Relaxed structures: Imma SiB3(010) on F-43m AlSb(110)

1 cell of SiB3(010) on 2 of AlSb(110), with [001] along [001]; the film is strained by +4.4% and −0.6% in the plane and −0.5% along its normal. The learned potential PET-MAD placed the film on the substrate, for up to three pairs of terminations. DFT then relaxed up to 6 Å on each side of the interface, with the rest of the substrate held and the rest of the film rigid, and the same atoms of each slab alone.

The interface (22 Al, 96 B, 22 Sb and 32 Si atoms), relaxed in r2SCAN+rVV10:
172
Lattice="0 6.1652 0 -8.7189 0 0 0 0 61.44" pbc="T T F"
Sb -6.543 1.735 6.846
Sb -2.184 1.735 6.846
Al -4.366 0.486 7.657
Al -0.007 0.486 7.657
Al -6.537 3.056 9.174
Al -2.177 3.056 9.174
Sb -8.717 4.606 9.313
Sb -4.357 4.606 9.313
Sb -6.538 1.57 11.427
Sb -2.178 1.57 11.427
Al -4.36 0.02 11.472
Al -0.001 0.02 11.472
Al -6.539 3.083 13.63
Al -2.18 3.083 13.63
Sb -4.359 4.624 13.63
Sb 0 4.624 13.63
Al -4.359 0 15.809
Al 0 0 15.809
Sb -6.539 1.541 15.809
Sb -2.18 1.541 15.809
Al -6.539 3.083 17.989
Al -2.18 3.083 17.989
Sb -4.359 4.624 17.989
Sb 0 4.624 17.989
Al -4.359 0 20.169
Al 0 0 20.169
Sb -6.539 1.541 20.169
Sb -2.18 1.541 20.169
Al -6.539 3.083 22.348
Al -2.18 3.083 22.348
Sb -4.359 4.624 22.348
Sb 0 4.624 22.348
Sb -2.241 1.524 24.444
Al -8.716 0.009 24.511
Sb -6.514 1.511 24.573
Al -4.387 6.101 24.578
Al -2.369 3.193 26.52
Sb -8.682 4.391 26.501
Al -6.436 3.027 26.788
Sb -4.49 4.813 26.956
Sb -1.742 1.12 28.121
Al -8.201 6.078 28.467
Sb -6.122 2.337 29.451
Al -5.802 5.719 29.559
Si -1.824 2.871 29.926
Si -1.785 5.255 29.866
Si -3.892 2.525 30.886
Si -8.342 5.565 30.878
B -7.42 2.506 31.385
B -0.51 2.541 31.424
B -4.803 5.569 31.414
B -3.008 5.575 31.452
B -3.921 0.837 31.921
B -8.314 1.098 31.896
B -8.274 3.919 31.961
B -3.946 4.164 31.993
B -5.437 0.394 32.785
B -2.432 0.41 32.833
B -6.784 1.529 32.773
B -1.077 1.537 32.823
B -6.768 3.465 32.809
B -5.44 4.625 32.83
B -1.066 3.485 32.866
B -2.427 4.615 32.87
B -3.944 0.845 33.706
B -8.279 1.087 33.687
B -8.261 3.888 33.744
B -3.946 4.213 33.765
B -7.319 2.485 34.216
B -0.492 2.489 34.24
B -4.897 5.611 34.229
B -3 5.612 34.249
Si -3.945 2.528 34.77
Si -8.267 5.571 34.762
Si -6.286 2.114 35.949
Si -1.548 2.12 35.949
Si -5.927 5.989 35.946
Si -1.943 5.993 35.949
Si -3.928 2.535 37.129
Si -8.285 5.575 37.126
B -7.335 2.494 37.657
B -0.495 2.489 37.655
B -4.873 5.617 37.656
B -2.994 5.622 37.654
B -8.274 3.891 38.141
B -3.936 4.221 38.141
B -3.926 0.85 38.203
B -8.284 1.095 38.203
B -6.775 3.481 39.049
B -1.069 3.485 39.042
B -5.432 4.626 39.049
B -2.419 4.623 39.04
B -5.429 0.401 39.097
B -2.416 0.399 39.085
B -6.778 1.54 39.096
B -1.072 1.543 39.086
B -8.281 3.93 39.934
B -3.926 4.179 39.932
B -3.913 0.806 39.995
B -8.294 1.137 39.993
B -7.353 2.538 40.483
B -0.511 2.531 40.48
B -4.854 5.57 40.482
B -2.977 5.577 40.48
Si -3.929 2.493 41.003
Si -8.281 5.618 41.006
Si -6.302 2.91 42.188
Si -1.567 2.906 42.185
Si -5.907 5.202 42.188
Si -1.926 5.196 42.188
Si -3.926 2.492 43.365
Si -8.287 5.617 43.369
B -7.354 2.539 43.893
B -0.514 2.534 43.895
B -4.855 5.572 43.894
B -2.975 5.577 43.896
B -3.915 0.808 44.38
B -8.295 1.139 44.38
B -8.286 3.932 44.442
B -3.925 4.178 44.442
B -5.429 0.402 45.281
B -2.416 0.399 45.288
B -6.778 1.54 45.279
B -1.073 1.543 45.288
B -6.776 3.481 45.324
B -1.07 3.484 45.336
B -5.432 4.626 45.326
B -2.419 4.623 45.335
B -3.922 0.847 46.173
B -8.286 1.097 46.17
B -8.273 3.889 46.235
B -3.935 4.22 46.233
B -7.337 2.494 46.719
B -0.494 2.487 46.721
B -4.871 5.614 46.719
B -2.993 5.62 46.722
Si -3.922 2.535 47.245
Si -8.289 5.576 47.242
Si -6.286 2.114 48.427
Si -1.548 2.12 48.427
Si -5.927 5.989 48.424
Si -1.943 5.993 48.427
Si -3.921 2.537 49.59
Si -8.287 5.574 49.588
B -7.367 2.482 50.13
B -0.517 2.484 50.135
B -4.851 5.626 50.132
B -2.979 5.63 50.135
B -8.3 3.894 50.599
B -3.91 4.221 50.599
B -3.92 0.864 50.672
B -8.302 1.083 50.67
B -5.434 0.413 51.548
B -6.779 3.493 51.48
B -1.089 3.481 51.523
B -5.431 4.61 51.493
B -2.406 4.626 51.525
B -2.416 0.416 51.583
B -6.782 1.53 51.55
B -1.087 1.542 51.582
B -8.288 3.957 52.391
B -3.922 4.155 52.389
B -3.947 0.84 52.473
B -8.281 1.106 52.473
B -0.356 2.544 52.797
B -3.129 5.573 52.801
B -7.357 2.539 52.961
B -4.845 5.57 52.964
Si -4.282 2.508 53.447
Si -8.065 5.608 53.468
Si -6.127 5.097 54.467
Si -6.166 2.787 54.651

The strained slab of Imma SiB3(010) alone (96 B and 32 Si atoms), relaxed in r2SCAN+rVV10:
128
Lattice="0 6.1652 0 -8.7189 0 0 0 0 38.4" pbc="T T F"
Si -1.929 5.431 6.492
Si -2.074 3.183 7.181
Si -4.221 2.484 7.692
Si -0.16 5.578 7.938
B -0.546 2.554 8.408
B -2.937 5.564 8.376
B -7.491 2.535 8.474
B -4.656 5.552 8.63
B -3.922 0.864 8.863
B -8.358 1.098 8.853
B -3.898 4.088 8.939
B -8.306 3.957 8.952
B -6.807 1.515 9.738
B -5.456 0.387 9.776
B -2.431 0.404 9.808
B -1.093 1.54 9.819
B -6.789 3.474 9.804
B -5.444 4.586 9.826
B -1.072 3.491 9.88
B -2.423 4.617 9.875
B -3.954 0.843 10.675
B -8.29 1.081 10.673
B -3.937 4.193 10.749
B -8.264 3.888 10.753
B -7.329 2.474 11.207
B -0.486 2.485 11.233
B -4.897 5.595 11.221
B -3.016 5.61 11.228
Si -3.947 2.515 11.756
Si -8.262 5.573 11.755
Si -6.304 2.103 12.934
Si -1.566 2.109 12.933
Si -5.945 5.978 12.931
Si -1.961 5.982 12.934
Si -3.946 2.524 14.114
Si -8.303 5.564 14.111
B -7.353 2.483 14.642
B -0.514 2.478 14.64
B -4.891 5.606 14.64
B -3.012 5.611 14.638
B -8.292 3.88 15.125
B -3.954 4.211 15.125
B -3.944 0.839 15.188
B -8.303 1.085 15.188
B -6.793 3.47 16.034
B -1.087 3.474 16.027
B -5.45 4.615 16.034
B -2.437 4.612 16.025
B -5.447 0.391 16.081
B -2.434 0.388 16.07
B -6.796 1.53 16.081
B -1.09 1.532 16.071
B -8.299 3.919 16.919
B -3.944 4.168 16.916
B -3.931 0.795 16.98
B -8.312 1.127 16.978
B -7.371 2.527 17.468
B -0.529 2.52 17.465
B -4.872 5.559 17.466
B -2.995 5.566 17.465
Si -3.947 2.482 17.988
Si -8.3 5.607 17.991
Si -6.321 2.899 19.173
Si -1.586 2.895 19.17
Si -5.925 5.192 19.172
Si -1.944 5.185 19.173
Si -3.944 2.481 20.35
Si -8.305 5.607 20.353
B -7.372 2.528 20.878
B -0.532 2.523 20.88
B -4.873 5.561 20.879
B -2.994 5.566 20.881
B -3.933 0.797 21.364
B -8.313 1.128 21.364
B -8.304 3.921 21.427
B -3.943 4.167 21.427
B -5.447 0.391 22.266
B -2.434 0.388 22.273
B -6.796 1.529 22.264
B -1.091 1.532 22.273
B -6.794 3.47 22.309
B -1.088 3.473 22.321
B -5.45 4.615 22.31
B -2.437 4.612 22.32
B -3.94 0.837 23.158
B -8.304 1.086 23.155
B -8.291 3.878 23.219
B -3.953 4.209 23.217
B -7.355 2.483 23.704
B -0.513 2.477 23.705
B -4.889 5.603 23.704
B -3.011 5.609 23.707
Si -3.94 2.524 24.23
Si -8.307 5.565 24.227
Si -6.304 2.103 25.412
Si -1.566 2.109 25.412
Si -5.945 5.978 25.409
Si -1.961 5.982 25.412
Si -3.939 2.526 26.575
Si -8.305 5.563 26.572
B -7.385 2.471 27.115
B -0.535 2.473 27.12
B -4.869 5.615 27.117
B -2.997 5.62 27.12
B -8.318 3.883 27.583
B -3.928 4.21 27.584
B -3.938 0.853 27.657
B -8.32 1.073 27.655
B -5.452 0.402 28.533
B -6.8 1.519 28.535
B -6.797 3.482 28.465
B -1.107 3.47 28.508
B -5.449 4.599 28.477
B -2.425 4.615 28.51
B -2.434 0.405 28.567
B -1.105 1.532 28.567
B -8.306 3.946 29.376
B -3.94 4.144 29.374
B -3.965 0.829 29.458
B -8.299 1.096 29.458
B -0.374 2.534 29.782
B -3.147 5.562 29.786
B -7.375 2.528 29.946
B -4.863 5.559 29.949
Si -4.3 2.498 30.432
Si -8.083 5.597 30.452
Si -6.146 5.086 31.452
Si -6.184 2.776 31.636
